Relaxed structures: ScTiN2

In ScTiN2, every Ti atom was replaced by V, Zr or Hf. Each began in the structure of ScTiN2, and the atoms and the lattice relaxed within its symmetry.

ScTiN2 (R-3m), relaxed in SG4 (VASP):
{"group": "R-3m", "cell": {"a": 3.049, "c": 15.056}, "sites": [["N", "6c", 0, 0, 0.2452], ["Sc", "3a", 0, 0, 0], ["Ti", "3b", 0, 0, 0.5]]}

ScTiN2 (R-3m), relaxed in HSE06 (our DFT code):
{"group": "R-3m", "cell": {"a": 3.054, "c": 15.094}, "sites": [["N", "6c", 0, 0, 0.2452], ["Sc", "3a", 0, 0, 0], ["Ti", "3b", 0, 0, 0.5]]}

ScTiN2 (R-3m), relaxed in LDA (SIESTA):
{"group": "R-3m", "cell": {"a": 3.028, "c": 14.955}, "sites": [["N", "6c", 0, 0, 0.2454], ["Sc", "3a", 0, 0, 0], ["Ti", "3b", 0, 0, 0.5]]}

ScVN2 (R-3m), unstable to distortion according to a learned potential, relaxed in PBEsol (our DFT code):
{"group": "R-3m", "cell": {"a": 2.991, "c": 14.794}, "sites": [["N", "6c", 0, 0, 0.2439], ["Sc", "3a", 0, 0, 0], ["V", "3b", 0, 0, 0.5]]}

ScVN2 (R-3m), unstable to distortion according to a learned potential, relaxed in HSE06 (our DFT code):
{"group": "R-3m", "cell": {"a": 2.997, "c": 14.802}, "sites": [["N", "6c", 0, 0, 0.2441], ["Sc", "3a", 0, 0, 0], ["V", "3b", 0, 0, 0.5]]}

ScHfN2 (R-3m), relaxed in SG4 (VASP):
{"group": "R-3m", "cell": {"a": 3.166, "c": 15.515}, "sites": [["Hf", "3b", 0, 0, 0.5], ["N", "6c", 0, 0, 0.2482], ["Sc", "3a", 0, 0, 0]]}

ScHfN2 (R-3m), relaxed in HSE06 (our DFT code):
{"group": "R-3m", "cell": {"a": 3.182, "c": 15.609}, "sites": [["Hf", "3b", 0, 0, 0.5], ["N", "6c", 0, 0, 0.2488], ["Sc", "3a", 0, 0, 0]]}

ScHfN2 (R-3m), relaxed in LDA (SIESTA):
{"group": "R-3m", "cell": {"a": 3.143, "c": 15.413}, "sites": [["Hf", "3b", 0, 0, 0.5], ["N", "6c", 0, 0, 0.2487], ["Sc", "3a", 0, 0, 0]]}

ScVN2 (R-3m), held on the lattice of ScTiN2, relaxed in r2SCAN (our DFT code):
{"group": "R-3m", "cell": {"a": 3.069, "c": 15.151}, "sites": [["N", "6c", 0, 0, 0.2442], ["Sc", "3a", 0, 0, 0], ["V", "3b", 0, 0, 0.5]]}

ScVN2 (R-3m), held on the lattice of ScTiN2, relaxed in PBEsol (our DFT code):
{"group": "R-3m", "cell": {"a": 3.047, "c": 15.048}, "sites": [["N", "6c", 0, 0, 0.2439], ["Sc", "3a", 0, 0, 0], ["V", "3b", 0, 0, 0.5]]}

ScVN2 (R-3m), held on the lattice of ScTiN2, relaxed in HSE06 (our DFT code):
{"group": "R-3m", "cell": {"a": 3.054, "c": 15.093}, "sites": [["N", "6c", 0, 0, 0.2442], ["Sc", "3a", 0, 0, 0], ["V", "3b", 0, 0, 0.5]]}
